Relaxed point defects in In4SnSe8 (P-4)

Each is one defect in a periodic cell, named by the atoms that it adds and removes. Nearby atoms may have rearranged, and its site needn't be the most stable one. Unless it was free, the lattice is the bulk crystal's, which may come from another functional.

In in place of one Sn atom (In33Se64Sn7, charge -1), relaxed in r2SCAN+rVV10:
104
Lattice="0 11.6854 -11.1669 11.6854 0 -11.1669 -11.6854 0 -11.1669" pbc="T T T"
In 0.045 8.788 -30.402
Se 1.698 10.309 -29.329
In -0.006 11.682 -27.933
Se 1.355 7.487 -26.555
Se -1.349 9.987 -26.503
Se 4.493 10.057 -26.509
In -2.887 11.642 -25.451
Se 1.347 4.256 -23.918
Se -1.331 7.437 -23.915
Se 4.491 7.429 -23.912
Se -4.507 10.099 -23.915
Se 1.342 10.086 -23.932
Se 7.183 10.09 -23.911
In -0.001 11.684 -22.375
In -0.001 -0.001 -22.298
In -2.919 2.924 -22.312
In 2.906 2.913 -22.322
In -0.009 5.838 -22.337
In -8.766 8.761 -22.312
In -2.928 8.767 -22.346
In 2.91 8.778 -22.337
In 8.776 8.774 -22.323
In -5.838 11.677 -22.339
Se 4.257 4.501 -20.752
Se 1.597 7.173 -20.753
Se 7.433 7.178 -20.753
Se -1.582 10.345 -20.764
Se 1.601 1.334 -20.732
Se -1.588 4.514 -20.749
Se -4.253 7.18 -20.75
Se 4.255 10.346 -20.747
Se 10.089 10.344 -20.731
Se -7.437 10.364 -20.746
In -5.824 2.909 -19.28
In 5.846 2.916 -19.272
In -5.854 8.768 -19.282
In 0.002 8.758 -19.288
In 5.845 8.764 -19.273
In -0.041 2.889 -19.234
Se -1.703 1.377 -18.163
Se 10.05 7.21 -18.151
Se 4.191 1.388 -18.106
Se -4.183 4.441 -18.099
Se 1.636 4.466 -18.145
Se 7.491 4.461 -18.113
Se -7.498 7.235 -18.107
Se -1.65 7.23 -18.113
Se 4.198 7.218 -18.118
Se -4.2 10.3 -18.115
Se 1.647 10.299 -18.117
Se 7.497 10.291 -18.1
Sn -5.836 -0.001 -16.752
Sn -5.844 5.839 -16.777
Sn 0.002 5.832 -16.77
Sn 5.842 5.84 -16.751
Sn -5.851 11.68 -16.753
Sn -0.001 11.682 -16.762
Se 7.207 1.642 -15.382
Se -7.191 4.201 -15.371
Se -1.356 4.195 -15.378
Se 4.479 4.194 -15.381
Se 10.331 4.207 -15.37
Se -4.498 7.482 -15.376
Se 1.355 7.477 -15.378
Se 7.206 7.489 -15.387
Se -1.354 10.043 -15.368
Se 4.478 10.041 -15.375
Se -4.495 1.626 -15.346
Se 1.341 1.696 -15.343
In 2.879 0.041 -14.291
In -8.769 5.842 -14.247
In -2.919 5.845 -14.247
In 2.912 5.83 -14.233
In 8.77 5.856 -14.233
In -2.926 11.682 -14.228
Se -1.345 1.596 -12.763
Se 4.501 1.583 -12.751
Se -7.185 1.594 -12.742
Se 10.337 1.577 -12.731
Se 1.33 4.247 -12.748
Se -4.493 4.257 -12.747
Se 7.194 4.255 -12.745
Se -1.347 7.429 -12.749
Se 4.492 7.428 -12.746
Se 1.348 10.105 -12.731
In 5.835 0.009 -11.175
In -2.913 2.909 -11.17
In 2.926 2.918 -11.18
In -5.844 5.843 -11.173
In 0.008 5.848 -11.169
In 5.842 5.842 -11.17
Se -4.251 1.334 -9.58
Se 1.587 1.332 -9.599
Se 7.442 1.314 -9.582
Se -1.592 4.506 -9.587
Se 4.26 4.496 -9.582
Se 1.594 7.164 -9.583
In 0.003 2.918 -8.125
Se -1.645 1.378 -6.956
Se 4.203 1.377 -6.952
Se 1.653 4.444 -6.943
Sn -0.004 5.844 -5.606
Se 1.353 1.639 -4.207
In 2.923 0.004 -3.06
